Relaxed structures from a DFT study of RuO4 adsorbed on W(110), with half a layer of O in threefold hollows (2×1)

They can include metastable forms and reference structures, such as a clean host or a free molecule. Learned potentials proposed many of the starting structures, and made any amorphous part.

A slab (O12RuW64), relaxed in r2SCAN+rVV10 with the first 32 atoms held:
77
Lattice="10.9511 0 0 -3.6504 10.3248 0 0 0 25" pbc="T T F"
W 0.913 1.291 5
W 3.65 1.291 5
W 6.388 1.291 5
W 9.126 1.291 5
W 0 3.872 5
W 2.738 3.872 5
W 5.476 3.872 5
W 8.213 3.872 5
W -0.913 6.453 5
W 1.825 6.453 5
W 4.563 6.453 5
W 7.301 6.453 5
W -1.825 9.034 5
W 0.913 9.034 5
W 3.65 9.034 5
W 6.388 9.034 5
W 0 0 7.235
W 2.738 0 7.235
W 5.476 0 7.235
W 8.213 0 7.235
W -0.913 2.581 7.235
W 1.825 2.581 7.235
W 4.563 2.581 7.235
W 7.301 2.581 7.235
W -1.825 5.162 7.235
W 0.913 5.162 7.235
W 3.65 5.162 7.235
W 6.388 5.162 7.235
W -2.738 7.744 7.235
W 0 7.744 7.235
W 2.738 7.744 7.235
W 5.476 7.744 7.235
W 3.621 1.293 9.43
W 2.723 3.879 9.442
W 1.822 6.463 9.445
W 0.891 9.042 9.427
W 0.885 1.309 9.505
W 6.367 1.294 9.479
W 9.096 1.317 9.498
W -0.016 3.887 9.527
W 5.469 3.862 9.49
W 8.192 3.873 9.51
W -0.905 6.472 9.472
W 4.56 6.453 9.482
W 7.292 6.451 9.477
W -1.846 9.049 9.508
W 3.644 9.037 9.489
W 6.371 9.046 9.489
W 5.341 0.074 11.608
W 4.473 2.67 11.633
W 3.59 5.267 11.632
W 2.671 7.829 11.642
W 8.155 0.014 11.701
W 10.796 0.09 11.726
W 1.863 2.545 11.688
W 0.962 5.156 11.699
W 6.385 5.165 11.746
W 9.065 5.237 11.707
W 0.026 7.722 11.67
W 5.489 7.747 11.743
W 8.167 7.785 11.684
W -0.915 10.285 11.693
W 9.984 2.68 11.789
W 7.336 2.54 11.908
O 4.066 8.694 12.846
O 6.665 0.765 12.869
O 1.375 0.92 12.859
O 0.573 3.508 12.871
O 5.761 3.513 12.862
O -0.329 6.141 12.876
O 4.978 6.102 12.875
O -1.338 8.655 12.851
O 6.898 8.732 12.91
O 7.835 5.673 13.275
O 7.861 2.588 13.861
Ru 8.826 4.095 14.014
O -0.906 4.279 15.135

A slab (O12RuW64), relaxed in r2SCAN+rVV10 with the first 32 atoms held:
77
Lattice="10.9511 0 0 -3.6504 10.3248 0 0 0 25" pbc="T T F"
W 0.913 1.291 5
W 3.65 1.291 5
W 6.388 1.291 5
W 9.126 1.291 5
W 0 3.872 5
W 2.738 3.872 5
W 5.476 3.872 5
W 8.213 3.872 5
W -0.913 6.453 5
W 1.825 6.453 5
W 4.563 6.453 5
W 7.301 6.453 5
W -1.825 9.034 5
W 0.913 9.034 5
W 3.65 9.034 5
W 6.388 9.034 5
W 0 0 7.235
W 2.738 0 7.235
W 5.476 0 7.235
W 8.213 0 7.235
W -0.913 2.581 7.235
W 1.825 2.581 7.235
W 4.563 2.581 7.235
W 7.301 2.581 7.235
W -1.825 5.162 7.235
W 0.913 5.162 7.235
W 3.65 5.162 7.235
W 6.388 5.162 7.235
W -2.738 7.744 7.235
W 0 7.744 7.235
W 2.738 7.744 7.235
W 5.476 7.744 7.235
W -0.003 3.853 9.448
W 6.387 9.05 9.443
W 0.907 1.283 9.458
W 3.614 1.321 9.49
W 6.356 1.313 9.488
W 9.099 1.292 9.459
W 2.72 3.892 9.535
W 5.448 3.895 9.509
W 8.196 3.881 9.481
W 1.839 6.448 9.464
W -0.918 6.462 9.471
W 4.568 6.475 9.491
W 7.297 6.466 9.479
W -1.832 9.04 9.486
W 0.895 9.054 9.459
W 3.638 9.059 9.486
W 10.866 0.049 11.622
W 9.99 2.574 11.59
W 0.024 7.743 11.61
W 2.665 7.865 11.629
W 5.38 0.159 11.662
W 7.27 2.578 11.739
W 9.088 5.113 11.654
W 0.799 5.199 11.723
W 6.313 5.193 11.721
W 8.139 7.723 11.716
W 5.465 7.8 11.652
W -0.919 10.254 11.685
W 4.566 10.322 11.708
W 1.781 2.562 11.772
W 4.484 2.683 11.78
W 3.568 5.363 11.987
O 1.342 0.784 12.839
O -1.317 8.597 12.837
O 4.057 8.695 12.837
O 6.818 0.889 12.882
O 5.94 3.52 12.931
O 8.773 3.465 12.869
O 7.842 6.064 12.875
O 5.198 6.311 12.934
O 3.157 2.658 13.246
O 0.632 5.667 13.579
O 3.235 5.21 13.819
Ru 1.687 4.081 13.904
O 0.912 3.013 14.938

A slab (O12RuW64), relaxed in r2SCAN+rVV10 with the first 32 atoms held:
77
Lattice="10.9511 0 0 -3.6504 10.3248 0 0 0 25" pbc="T T F"
W 0.913 1.291 5
W 3.65 1.291 5
W 6.388 1.291 5
W 9.126 1.291 5
W 0 3.872 5
W 2.738 3.872 5
W 5.476 3.872 5
W 8.213 3.872 5
W -0.913 6.453 5
W 1.825 6.453 5
W 4.563 6.453 5
W 7.301 6.453 5
W -1.825 9.034 5
W 0.913 9.034 5
W 3.65 9.034 5
W 6.388 9.034 5
W 0 0 7.235
W 2.738 0 7.235
W 5.476 0 7.235
W 8.213 0 7.235
W -0.913 2.581 7.235
W 1.825 2.581 7.235
W 4.563 2.581 7.235
W 7.301 2.581 7.235
W -1.825 5.162 7.235
W 0.913 5.162 7.235
W 3.65 5.162 7.235
W 6.388 5.162 7.235
W -2.738 7.744 7.235
W 0 7.744 7.235
W 2.738 7.744 7.235
W 5.476 7.744 7.235
W 7.282 6.468 9.443
W 0.908 1.31 9.509
W 3.648 1.304 9.483
W 6.39 1.298 9.523
W 9.119 1.292 9.498
W -0.008 3.904 9.496
W 2.724 3.888 9.452
W 5.461 3.878 9.485
W 8.203 3.88 9.497
W -0.928 6.486 9.482
W 1.802 6.472 9.453
W 4.551 6.456 9.488
W 3.639 9.029 9.465
W -1.845 9.06 9.491
W 0.892 9.056 9.457
W 6.378 9.052 9.476
W 2.621 7.843 11.634
W 5.453 0.037 11.68
W 1.782 2.61 11.683
W 4.447 2.675 11.7
W 9.975 2.667 11.735
W 6.328 5.142 11.66
W 0.9 5.158 11.7
W 3.535 5.203 11.661
W 8.973 5.305 11.69
W -0.007 7.728 11.705
W 5.465 7.665 11.686
W 8.122 7.82 11.655
W 4.568 10.239 11.705
W 2.754 0.01 11.75
W 10.898 0.084 11.77
W 7.349 2.553 11.816
O 4.935 6.051 12.84
O 4.062 8.529 12.845
O 1.405 0.972 12.912
O 4.189 0.975 12.899
O 5.941 3.538 12.879
O 0.48 3.552 12.893
O 8.738 3.793 12.949
O -0.457 6.124 12.86
O -1.413 8.651 12.862
O 6.945 0.847 13.026
O 9.565 0.04 13.292
Ru 8.709 1.673 13.954
O 9.132 2.401 15.377

A slab (O12RuW64), relaxed in r2SCAN+rVV10 with the first 32 atoms held:
77
Lattice="10.9511 0 0 -3.6504 10.3248 0 0 0 25" pbc="T T F"
W 0.913 1.291 5
W 3.65 1.291 5
W 6.388 1.291 5
W 9.126 1.291 5
W 0 3.872 5
W 2.738 3.872 5
W 5.476 3.872 5
W 8.213 3.872 5
W -0.913 6.453 5
W 1.825 6.453 5
W 4.563 6.453 5
W 7.301 6.453 5
W -1.825 9.034 5
W 0.913 9.034 5
W 3.65 9.034 5
W 6.388 9.034 5
W 0 0 7.235
W 2.738 0 7.235
W 5.476 0 7.235
W 8.213 0 7.235
W -0.913 2.581 7.235
W 1.825 2.581 7.235
W 4.563 2.581 7.235
W 7.301 2.581 7.235
W -1.825 5.162 7.235
W 0.913 5.162 7.235
W 3.65 5.162 7.235
W 6.388 5.162 7.235
W -2.738 7.744 7.235
W 0 7.744 7.235
W 2.738 7.744 7.235
W 5.476 7.744 7.235
W 8.198 3.88 9.448
W 6.367 9.054 9.442
W 0.887 1.296 9.483
W 3.632 1.307 9.478
W 6.367 1.313 9.502
W 9.097 1.307 9.453
W -0.015 3.866 9.487
W 2.727 3.876 9.493
W 5.468 3.888 9.516
W -0.921 6.453 9.482
W 1.814 6.452 9.478
W 4.568 6.477 9.476
W 7.293 6.467 9.45
W -1.837 9.034 9.488
W 0.9 9.041 9.48
W 3.631 9.054 9.511
W 10.821 0.104 11.64
W 9.052 5.266 11.639
W 8.127 7.841 11.65
W 2.658 0.002 11.67
W 5.313 0.062 11.712
W 7.304 2.549 11.71
W 9.952 2.701 11.661
W 6.415 5.128 11.703
W 0.894 5.173 11.738
W 3.6 5.26 11.694
W 5.492 7.725 11.674
W -0.022 7.76 11.728
W 2.663 7.764 11.711
W 4.55 10.286 11.703
W 1.81 2.574 11.757
W 4.461 2.575 11.781
O 1.267 0.861 12.86
O 6.827 0.908 12.866
O 0.404 3.499 12.92
O 5.95 3.486 12.889
O -0.509 6.103 12.873
O 5.139 6.141 12.872
O -1.429 8.708 12.852
O 1.39 8.73 12.917
O 4.137 8.654 12.864
O 2.296 5.965 13.148
O 3.172 2.691 13.354
Ru 3.087 4.448 14.153
O 4.103 4.691 15.431

A slab (O12RuW64), relaxed in r2SCAN+rVV10 with the first 32 atoms held:
77
Lattice="10.9511 0 0 -3.6504 10.3248 0 0 0 25" pbc="T T F"
W 0.913 1.291 5
W 3.65 1.291 5
W 6.388 1.291 5
W 9.126 1.291 5
W 0 3.872 5
W 2.738 3.872 5
W 5.476 3.872 5
W 8.213 3.872 5
W -0.913 6.453 5
W 1.825 6.453 5
W 4.563 6.453 5
W 7.301 6.453 5
W -1.825 9.034 5
W 0.913 9.034 5
W 3.65 9.034 5
W 6.388 9.034 5
W 0 0 7.235
W 2.738 0 7.235
W 5.476 0 7.235
W 8.213 0 7.235
W -0.913 2.581 7.235
W 1.825 2.581 7.235
W 4.563 2.581 7.235
W 7.301 2.581 7.235
W -1.825 5.162 7.235
W 0.913 5.162 7.235
W 3.65 5.162 7.235
W 6.388 5.162 7.235
W -2.738 7.744 7.235
W 0 7.744 7.235
W 2.738 7.744 7.235
W 5.476 7.744 7.235
W 9.092 1.29 9.426
W 8.192 3.867 9.424
W 7.298 6.465 9.442
W 6.373 9.056 9.417
W 0.896 1.295 9.477
W 3.624 1.308 9.483
W 6.361 1.306 9.495
W -0.009 3.872 9.5
W 5.453 3.893 9.529
W -0.894 6.444 9.49
W 1.828 6.439 9.501
W 4.571 6.472 9.492
W -1.823 9.035 9.482
W 0.908 9.036 9.455
W 3.638 9.043 9.489
W 2.714 3.893 9.555
W 10.855 0.071 11.605
W 9.926 2.633 11.612
W 9.055 5.199 11.622
W 5.54 7.778 11.641
W 8.148 7.84 11.611
W 5.376 0.083 11.659
W 7.292 2.552 11.693
W 6.466 5.144 11.692
W 0.047 7.701 11.718
W 2.684 7.81 11.67
W -0.911 10.261 11.686
W 4.571 10.317 11.694
W 1.808 2.523 11.786
W 4.468 2.585 11.782
W 3.633 5.285 11.882
W 0.984 5.132 12.022
O 1.298 0.777 12.839
O -0.675 6.15 12.829
O -1.38 8.642 12.822
O 4.107 8.674 12.826
O 6.797 0.9 12.855
O 0.242 3.272 12.919
O 5.957 3.515 12.875
O 5.393 6.299 12.883
O 3.127 2.589 13.354
O 3.758 5.035 13.755
O 1.264 5.19 13.955
Ru 2.502 3.979 14.599
O 2.604 3.543 16.192

A slab (O12RuW64), relaxed in r2SCAN+rVV10 with the first 32 atoms held:
77
Lattice="10.9511 0 0 -3.6504 10.3248 0 0 0 25" pbc="T T F"
W 0.913 1.291 5
W 3.65 1.291 5
W 6.388 1.291 5
W 9.126 1.291 5
W 0 3.872 5
W 2.738 3.872 5
W 5.476 3.872 5
W 8.213 3.872 5
W -0.913 6.453 5
W 1.825 6.453 5
W 4.563 6.453 5
W 7.301 6.453 5
W -1.825 9.034 5
W 0.913 9.034 5
W 3.65 9.034 5
W 6.388 9.034 5
W 0 0 7.235
W 2.738 0 7.235
W 5.476 0 7.235
W 8.213 0 7.235
W -0.913 2.581 7.235
W 1.825 2.581 7.235
W 4.563 2.581 7.235
W 7.301 2.581 7.235
W -1.825 5.162 7.235
W 0.913 5.162 7.235
W 3.65 5.162 7.235
W 6.388 5.162 7.235
W -2.738 7.744 7.235
W 0 7.744 7.235
W 2.738 7.744 7.235
W 5.476 7.744 7.235
W 0.022 3.919 9.437
W 1.806 6.471 9.43
W 0.872 9.05 9.44
W 0.915 1.321 9.473
W 3.637 1.297 9.453
W 6.401 1.274 9.511
W 9.12 1.292 9.52
W 2.749 3.89 9.468
W 5.475 3.868 9.485
W 8.211 3.858 9.508
W -0.952 6.494 9.503
W 4.551 6.45 9.482
W 7.285 6.463 9.486
W 3.621 9.034 9.484
W -1.869 9.072 9.515
W 6.355 9.059 9.509
W 4.573 2.613 11.638
W -0.814 2.798 11.642
W 0.88 5.229 11.647
W 2.577 7.786 11.622
W 5.355 0.082 11.665
W 1.879 2.576 11.73
W 6.356 5.144 11.7
W 3.518 5.209 11.703
W 9.048 5.23 11.709
W 5.36 7.641 11.661
W -0.047 7.742 11.696
W -0.953 10.296 11.71
W 10.817 0.108 11.784
W 8.046 7.788 11.755
W 7.408 2.477 11.87
W 4.523 10.154 11.856
O 1.432 0.939 12.931
O 5.997 3.452 12.865
O 3.302 3.554 12.88
O 0.626 3.653 12.879
O -0.439 6.123 12.873
O 4.994 6.053 12.877
O 7.751 6.144 12.93
O 3.93 8.455 12.879
O -1.422 8.659 12.886
O 6.675 0.752 12.973
O 8.813 3.567 13.043
Ru 9.25 1.523 13.413
O 6.01 9.93 13.386

A slab (O12RuW64), relaxed in r2SCAN+rVV10 with the first 32 atoms held:
77
Lattice="10.9511 0 0 -3.6504 10.3248 0 0 0 25" pbc="T T F"
W 0.913 1.291 5
W 3.65 1.291 5
W 6.388 1.291 5
W 9.126 1.291 5
W 0 3.872 5
W 2.738 3.872 5
W 5.476 3.872 5
W 8.213 3.872 5
W -0.913 6.453 5
W 1.825 6.453 5
W 4.563 6.453 5
W 7.301 6.453 5
W -1.825 9.034 5
W 0.913 9.034 5
W 3.65 9.034 5
W 6.388 9.034 5
W 0 0 7.235
W 2.738 0 7.235
W 5.476 0 7.235
W 8.213 0 7.235
W -0.913 2.581 7.235
W 1.825 2.581 7.235
W 4.563 2.581 7.235
W 7.301 2.581 7.235
W -1.825 5.162 7.235
W 0.913 5.162 7.235
W 3.65 5.162 7.235
W 6.388 5.162 7.235
W -2.738 7.744 7.235
W 0 7.744 7.235
W 2.738 7.744 7.235
W 5.476 7.744 7.235
W 9.106 1.307 9.442
W 0.897 1.291 9.488
W 3.636 1.305 9.479
W 6.373 1.315 9.501
W -0.024 3.868 9.471
W 2.719 3.886 9.464
W 5.453 3.898 9.502
W 8.19 3.898 9.468
W -0.924 6.448 9.487
W 1.814 6.46 9.495
W 4.539 6.469 9.515
W 7.282 6.463 9.455
W -1.841 9.045 9.494
W 0.905 9.034 9.459
W 6.385 9.046 9.483
W 3.656 9.051 9.469
W 9.919 2.651 11.632
W 2.741 0 11.737
W 5.409 0.032 11.673
W 8.172 0.029 11.655
W 10.811 0.094 11.714
W 1.738 2.552 11.659
W 7.289 2.576 11.711
W 4.386 2.686 11.719
W 0.889 5.107 11.716
W 6.392 5.154 11.714
W 9.042 5.303 11.67
W 5.485 7.747 11.738
W -0.008 7.769 11.703
W 8.176 7.78 11.679
W 2.684 7.909 11.743
W 3.556 5.176 11.762
O 6.829 0.942 12.847
O 1.362 0.954 12.867
O 4.154 0.989 12.896
O 0.359 3.432 12.854
O 5.921 3.513 12.867
O 5.02 6.073 12.892
O -1.37 8.675 12.876
O 6.911 8.737 12.893
O 4.171 8.754 12.896
O -0.376 6.095 12.992
O 2.219 5.413 13.27
Ru 1.379 7.136 13.829
O 1.729 8.1 15.13

A slab (O12RuW64), relaxed in rev-vdW-DF2 with the first 32 atoms held:
77
Lattice="10.9873 0 0 -3.6624 10.3589 0 0 0 25.0825" pbc="T T F"
W 0.916 1.295 5.017
W 3.662 1.295 5.017
W 6.409 1.295 5.017
W 9.156 1.295 5.017
W 0 3.885 5.017
W 2.747 3.885 5.017
W 5.494 3.885 5.017
W 8.24 3.885 5.017
W -0.916 6.474 5.017
W 1.831 6.474 5.017
W 4.578 6.474 5.017
W 7.325 6.474 5.017
W -1.831 9.064 5.017
W 0.916 9.064 5.017
W 3.662 9.064 5.017
W 6.409 9.064 5.017
W 0 0 7.259
W 2.747 0 7.259
W 5.494 0 7.259
W 8.24 0 7.259
W -0.916 2.59 7.259
W 1.831 2.59 7.259
W 4.578 2.59 7.259
W 7.325 2.59 7.259
W -1.831 5.179 7.259
W 0.916 5.179 7.259
W 3.662 5.179 7.259
W 6.409 5.179 7.259
W -2.747 7.77 7.259
W 0 7.77 7.259
W 2.747 7.77 7.259
W 5.494 7.77 7.259
W 6.393 9.087 9.445
W 0.899 1.3 9.507
W 3.634 1.314 9.512
W 6.379 1.311 9.525
W 9.121 1.295 9.455
W -0.009 3.885 9.532
W 8.217 3.88 9.451
W -0.897 6.465 9.519
W 1.832 6.46 9.533
W 4.584 6.492 9.521
W 7.321 6.487 9.471
W -1.829 9.065 9.511
W 0.91 9.067 9.485
W 3.648 9.073 9.52
W 2.722 3.908 9.587
W 5.47 3.906 9.557
W 10.885 0.077 11.644
W 9.951 2.645 11.647
W 8.172 7.873 11.645
W 5.39 0.089 11.696
W 7.311 2.563 11.724
W 6.484 5.166 11.723
W 9.082 5.221 11.656
W 2.691 7.844 11.709
W 5.552 7.806 11.673
W -0.92 10.301 11.72
W 4.581 10.355 11.726
W 1.804 2.538 11.823
W 4.483 2.601 11.815
W 0.043 7.729 11.751
W 3.642 5.308 11.916
W 0.983 5.152 12.065
O 1.298 0.785 12.886
O 6.825 0.906 12.9
O 5.98 3.53 12.918
O -0.677 6.173 12.876
O 5.425 6.327 12.932
O -1.382 8.674 12.866
O 4.124 8.707 12.873
O 0.235 3.29 12.964
O 3.138 2.598 13.393
O 3.769 5.067 13.8
O 1.264 5.217 14.011
Ru 2.512 3.998 14.647
O 2.616 3.548 16.249

A slab (O12RuW64), relaxed in vdW-DF2 with the first 32 atoms held:
77
Lattice="11.2424 0 0 -3.7475 10.5994 0 0 0 25.665" pbc="T T F"
W 0.937 1.325 5.133
W 3.747 1.325 5.133
W 6.558 1.325 5.133
W 9.369 1.325 5.133
W 0 3.975 5.133
W 2.811 3.975 5.133
W 5.622 3.975 5.133
W 8.431 3.975 5.133
W -0.937 6.625 5.133
W 1.873 6.625 5.133
W 4.684 6.625 5.133
W 7.495 6.625 5.133
W -1.874 9.274 5.133
W 0.937 9.274 5.133
W 3.747 9.274 5.133
W 6.558 9.274 5.133
W 0 0 7.428
W 2.811 0 7.428
W 5.622 0 7.428
W 8.431 0 7.428
W -0.937 2.65 7.428
W 1.873 2.65 7.428
W 4.684 2.65 7.428
W 7.495 2.65 7.428
W -1.874 5.299 7.428
W 0.937 5.299 7.428
W 3.747 5.299 7.428
W 6.558 5.299 7.428
W -2.811 7.95 7.428
W 0 7.95 7.428
W 2.811 7.95 7.428
W 5.622 7.95 7.428
W 3.726 1.338 9.715
W 9.358 1.34 9.711
W -0.011 3.98 9.729
W 2.787 3.967 9.709
W 5.603 3.987 9.748
W 8.406 3.984 9.705
W 1.855 6.645 9.719
W 4.679 6.648 9.729
W 7.479 6.644 9.744
W 0.913 9.299 9.716
W 6.532 9.295 9.711
W 0.921 1.331 9.76
W 6.542 1.338 9.758
W -0.952 6.642 9.757
W -1.9 9.297 9.764
W 3.727 9.294 9.759
W 3.647 5.364 11.912
W 5.503 0.091 11.991
W 11.134 0.08 11.992
W 7.54 2.63 12.008
W 4.625 2.718 11.998
W 10.226 2.818 11.962
W 0.896 5.338 12.007
W 9.314 5.335 11.985
W 5.517 7.943 11.992
W -0.055 7.977 12.003
W 2.604 8.019 12.023
W 8.18 8.067 12.043
W -0.928 10.598 12.034
W 4.702 10.569 12.026
W 1.902 2.66 12.058
W 6.553 5.292 12.056
O 1.344 0.941 13.192
O 7.008 0.926 13.173
O 0.47 3.595 13.217
O 6.169 3.564 13.209
O -0.491 6.296 13.186
O 8.011 6.288 13.234
O -1.44 8.926 13.191
O 4.161 8.907 13.207
O 5.112 6.194 13.319
O 3.46 3.777 13.401
O 2.437 6.264 13.394
Ru 3.758 5.38 14.824
O 3.834 5.332 16.492

A slab (O12RuW64), relaxed in rev-vdW-DF2 with the first 32 atoms held:
77
Lattice="10.9873 0 0 -3.6624 10.3589 0 0 0 25.0825" pbc="T T F"
W 0.916 1.295 5.017
W 3.662 1.295 5.017
W 6.409 1.295 5.017
W 9.156 1.295 5.017
W 0 3.885 5.017
W 2.747 3.885 5.017
W 5.494 3.885 5.017
W 8.24 3.885 5.017
W -0.916 6.474 5.017
W 1.831 6.474 5.017
W 4.578 6.474 5.017
W 7.325 6.474 5.017
W -1.831 9.064 5.017
W 0.916 9.064 5.017
W 3.662 9.064 5.017
W 6.409 9.064 5.017
W 0 0 7.259
W 2.747 0 7.259
W 5.494 0 7.259
W 8.24 0 7.259
W -0.916 2.59 7.259
W 1.831 2.59 7.259
W 4.578 2.59 7.259
W 7.325 2.59 7.259
W -1.831 5.179 7.259
W 0.916 5.179 7.259
W 3.662 5.179 7.259
W 6.409 5.179 7.259
W -2.747 7.77 7.259
W 0 7.77 7.259
W 2.747 7.77 7.259
W 5.494 7.77 7.259
W 0.916 1.327 9.501
W 3.646 1.303 9.481
W 6.422 1.277 9.543
W 0.021 3.933 9.464
W 2.757 3.904 9.497
W 5.494 3.88 9.511
W 8.236 3.871 9.54
W -0.956 6.515 9.53
W 1.811 6.495 9.459
W 4.564 6.468 9.51
W 7.308 6.486 9.516
W -1.879 9.103 9.544
W 0.873 9.081 9.468
W 3.632 9.062 9.515
W 6.372 9.09 9.542
W 9.148 1.295 9.556
W 5.367 0.087 11.697
W 4.591 2.63 11.672
W -0.815 2.817 11.677
W 0.878 5.246 11.682
W 3.522 5.231 11.741
W 6.369 5.159 11.736
W 9.074 5.257 11.748
W 5.366 7.664 11.696
W -0.058 7.77 11.727
W 2.575 7.817 11.662
W -0.961 10.334 11.74
W 10.854 0.123 11.821
W 1.883 2.592 11.765
W 8.06 7.821 11.788
W 7.432 2.49 11.909
W 4.53 10.185 11.9
O 6.017 3.464 12.916
O 3.312 3.567 12.923
O 0.632 3.668 12.929
O -0.437 6.148 12.92
O 5.005 6.072 12.923
O 3.936 8.481 12.93
O -1.428 8.694 12.926
O 6.693 0.756 13.016
O 1.44 0.946 12.975
O 7.771 6.168 12.973
O 8.844 3.578 13.088
O 6.026 9.965 13.429
Ru 9.282 1.53 13.465

A slab (O12RuW64), relaxed in vdW-DF2 with the first 32 atoms held:
77
Lattice="11.2424 0 0 -3.7475 10.5994 0 0 0 25.665" pbc="T T F"
W 0.937 1.325 5.133
W 3.747 1.325 5.133
W 6.558 1.325 5.133
W 9.369 1.325 5.133
W 0 3.975 5.133
W 2.811 3.975 5.133
W 5.622 3.975 5.133
W 8.431 3.975 5.133
W -0.937 6.625 5.133
W 1.873 6.625 5.133
W 4.684 6.625 5.133
W 7.495 6.625 5.133
W -1.874 9.274 5.133
W 0.937 9.274 5.133
W 3.747 9.274 5.133
W 6.558 9.274 5.133
W 0 0 7.428
W 2.811 0 7.428
W 5.622 0 7.428
W 8.431 0 7.428
W -0.937 2.65 7.428
W 1.873 2.65 7.428
W 4.684 2.65 7.428
W 7.495 2.65 7.428
W -1.874 5.299 7.428
W 0.937 5.299 7.428
W 3.747 5.299 7.428
W 6.558 5.299 7.428
W -2.811 7.95 7.428
W 0 7.95 7.428
W 2.811 7.95 7.428
W 5.622 7.95 7.428
W 3.732 1.332 9.698
W 0.939 1.359 9.727
W 0.023 4.025 9.688
W 2.82 3.996 9.719
W 5.623 3.971 9.735
W 1.853 6.646 9.675
W 4.672 6.619 9.733
W 7.481 6.637 9.739
W 0.896 9.292 9.687
W 3.717 9.275 9.743
W 6.576 1.306 9.771
W 9.363 1.326 9.787
W 8.428 3.957 9.768
W -0.977 6.667 9.758
W -1.922 9.318 9.77
W 6.521 9.302 9.763
W 4.699 2.674 11.933
W 2.633 7.99 11.934
W 5.486 0.096 11.969
W 1.936 2.641 12.035
W -0.833 2.873 11.953
W 6.532 5.272 12.003
W 0.91 5.365 11.952
W 3.585 5.359 12.009
W 9.284 5.37 12.016
W 5.503 7.834 11.964
W -0.038 7.945 12.001
W -0.966 10.567 12.014
W 11.101 0.098 12.102
W 8.232 8.004 12.066
W 7.623 2.527 12.209
W 4.657 10.414 12.193
O 6.165 3.534 13.185
O 3.406 3.647 13.197
O 0.658 3.748 13.209
O 5.127 6.204 13.194
O -0.438 6.287 13.199
O 4.025 8.669 13.21
O -1.451 8.887 13.203
O 6.836 0.747 13.306
O 1.487 0.96 13.254
O 7.968 6.318 13.262
O 9.055 3.665 13.384
Ru 9.519 1.566 13.811
O 6.188 10.202 13.762

A slab (O8W64), relaxed in vdW-DF2 with the first 32 atoms held:
72
Lattice="11.2424 0 0 -3.7475 10.5994 0 0 0 25.665" pbc="T T F"
W 0.937 1.325 5.133
W 3.747 1.325 5.133
W 6.558 1.325 5.133
W 9.369 1.325 5.133
W 0 3.975 5.133
W 2.811 3.975 5.133
W 5.622 3.975 5.133
W 8.431 3.975 5.133
W -0.937 6.625 5.133
W 1.873 6.625 5.133
W 4.684 6.625 5.133
W 7.495 6.625 5.133
W -1.874 9.274 5.133
W 0.937 9.274 5.133
W 3.747 9.274 5.133
W 6.558 9.274 5.133
W 0 0 7.428
W 2.811 0 7.428
W 5.622 0 7.428
W 8.431 0 7.428
W -0.937 2.65 7.428
W 1.873 2.65 7.428
W 4.684 2.65 7.428
W 7.495 2.65 7.428
W -1.874 5.299 7.428
W 0.937 5.299 7.428
W 3.747 5.299 7.428
W 6.558 5.299 7.428
W -2.811 7.95 7.428
W 0 7.95 7.428
W 2.811 7.95 7.428
W 5.622 7.95 7.428
W 3.731 1.337 9.712
W 9.356 1.344 9.717
W -0.005 3.981 9.746
W 2.795 3.978 9.707
W 5.609 3.982 9.732
W 8.405 3.984 9.72
W 1.849 6.64 9.698
W 4.67 6.63 9.722
W 7.477 6.637 9.735
W 0.919 9.288 9.725
W 3.725 9.294 9.748
W 6.536 9.293 9.714
W 0.932 1.331 9.762
W 6.546 1.336 9.758
W -0.946 6.64 9.772
W -1.889 9.289 9.759
W 3.654 5.382 11.876
W 5.561 7.964 11.924
W 8.466 0.032 12.021
W 5.504 0.096 11.984
W 11.155 0.062 11.989
W 1.921 2.606 12.028
W 7.522 2.653 12.024
W 4.588 2.761 11.972
W 10.203 2.78 11.983
W 0.96 5.261 12.005
W 9.298 5.312 11.983
W 0.029 7.909 12.022
W 2.74 7.977 12
W 8.234 8.052 12.033
W -0.904 10.551 12.031
W 6.498 5.362 12.053
O 1.359 0.915 13.187
O 6.979 0.937 13.178
O 0.474 3.548 13.187
O 6.085 3.612 13.192
O -0.439 6.205 13.177
O 8.006 6.281 13.232
O -1.382 8.877 13.192
O 4.21 8.92 13.166
